Computed properties of MgCuPBr (P4/mmm)

This crystal was modelled from MgCuAsBr (P4/mmm; itself a randomly generated crystal) by replacing As by P.

Method
We optimised the atoms and lattice with plane-wave PBE in VASP, keeping the symmetry. For comparison we relaxed it with the machine-learned potential PET-OMat-S.

Computing times, on virtual CPUs of a shared server
Method | k-points | One run
PBE (VASP) | 10×10×7 | 55 s on 1 CPU
PET-OMat-S | n/a | under 1 s on 1 CPU
One run is the wall time to compute the 4-atom cell from scratch, at fixed geometry with those k-points, plus any analysis of its bands, orbitals and charges, which differs between methods.

A machine-learned potential finds that this structure, once disturbed, distorts and gains at least 183 meV per atom. The density of states is a broadened average over interpolated bands, and can be 20% or more from the value at the Fermi level itself. The formation energy's elemental references include the Br2 molecule and orthorhombic P. The Fermi velocity is from interpolated bands, which at times puts it 10 to 20% too low.

Structure
The crystal is tetragonal (P4/mmm). Its primitive cell in POSCAR format:
MgCuPBr
1.0
3.8137 0 0
0 3.8137 0
0 0 5.1899
Mg Cu P Br
1 1 1 1
Direct
0 0 0
0.5 0.5 0.5
0.5 0.5 0
0 0 0.5

Properties
Formation energy (eV/atom): PBE gives −0.247, PET-OMat-S gives −0.257
Volume per atom (Å³): PBE gives 18.87, PET-OMat-S gives 18.74
Density of states at E_F (states/eV per atom): PBE gives 0.62
Highest phonon at Γ (cm⁻¹): PET-OMat-S gives 293
Mean Fermi velocity (10⁵ m/s): PBE gives 4.1

It has no band gap in PBE, and the states at the Fermi level are mainly P p and Cu d.

Stability
At 0 K, local-orbital LDA in the program SIESTA finds no imaginary vibration at the zone centre, though PET-OMat-S finds it unstable against strain.